Relaxed structures: Si0.25Ge0.6875Sn0.0625/Si0.75Ge0.25 on Si0.5Ge0.5(001)

Each layer is strained to the substrate's lattice, and an alloy is one quasirandom cell.

A superlattice of the two layers (Ge42Si51Sn3), relaxed in r2SCAN:
96
Lattice="7.8362 0 0 0 7.8362 0 0 0 33.4924" pbc="T T T"
Si 3.948 0.004 0.712
Ge 7.813 0.015 0.703
Si 3.929 3.911 0.678
Si 7.833 3.905 0.671
Ge 1.953 3.874 2.041
Ge 1.979 0.038 2.079
Ge 5.891 3.919 2.08
Si 5.867 7.834 2.106
Ge 1.878 5.866 3.402
Si 5.962 5.898 3.429
Ge 5.847 1.935 3.553
Ge 1.994 1.964 3.572
Sn 3.921 5.876 4.913
Ge 7.834 5.88 4.905
Ge 0.004 1.956 4.982
Si 3.918 1.96 5.002
Ge 0.021 3.941 6.397
Ge 0.026 7.813 6.401
Ge 3.895 0.082 6.455
Ge 3.899 3.836 6.45
Ge 5.884 3.98 7.802
Ge 5.888 7.773 7.809
Ge 1.957 3.928 7.916
Ge 1.953 7.826 7.922
Si 1.968 5.877 9.32
Ge 5.867 5.872 9.297
Ge 1.98 1.959 9.377
Sn 5.862 1.963 9.361
Ge 0.022 5.855 10.731
Ge 0.083 1.986 10.849
Ge 3.895 5.879 10.757
Si 3.837 1.955 10.88
Si 0.019 3.928 12.177
Si 3.898 3.921 12.176
Si 3.926 7.832 12.194
Ge 7.825 7.829 12.196
Ge 5.885 3.927 13.546
Ge 1.95 3.926 13.574
Ge 1.978 7.829 13.586
Si 5.858 7.829 13.571
Si 5.953 5.9 14.904
Ge 5.845 1.938 15.009
Ge 1.986 1.957 15.029
Ge 1.88 5.88 14.984
Ge 7.834 1.95 16.443
Ge 7.789 5.891 16.435
Si 3.914 1.958 16.456
Sn 3.96 5.881 16.454
Si 0.009 3.916 17.816
Si 7.824 0.008 17.857
Si 3.92 0.119 17.907
Si 3.897 3.803 17.889
Si 1.95 0.016 19.211
Si 5.878 0.048 19.218
Si 1.94 3.904 19.204
Ge 5.888 3.87 19.209
Si 1.964 5.879 20.548
Si 5.871 1.939 20.608
Si 1.956 1.959 20.562
Ge 5.864 5.9 20.585
Ge 0.004 1.95 21.946
Si 3.906 1.977 21.92
Si 0.031 5.885 21.919
Si 3.88 5.86 21.946
Ge 3.91 0.007 23.318
Ge 0.026 3.949 23.323
Si 3.889 3.912 23.289
Ge 0.004 7.804 23.354
Si 1.964 0.02 24.71
Si 1.99 3.898 24.687
Ge 5.842 3.926 24.704
Si 5.869 7.829 24.727
Si 1.963 1.958 26.045
Si 5.874 1.938 26.074
Ge 1.97 5.877 26.058
Si 5.867 5.898 26.088
Si 3.906 1.95 27.405
Si 0.013 1.958 27.4
Si 3.934 5.886 27.433
Si 7.822 5.878 27.428
Si 0.028 3.911 28.748
Si 3.891 3.918 28.729
Si 0.009 0.007 28.764
Si 3.911 0 28.766
Si 5.874 0.019 30.088
Si 1.973 3.922 30.113
Ge 5.865 3.895 30.082
Si 1.965 7.83 30.12
Si 5.84 1.935 31.443
Si 1.999 1.957 31.445
Si 1.965 5.877 31.481
Ge 5.878 5.899 31.487
Si 3.93 1.949 32.832
Ge 7.828 1.979 32.762
Si 0.026 5.861 32.846
Si 3.899 5.884 32.858
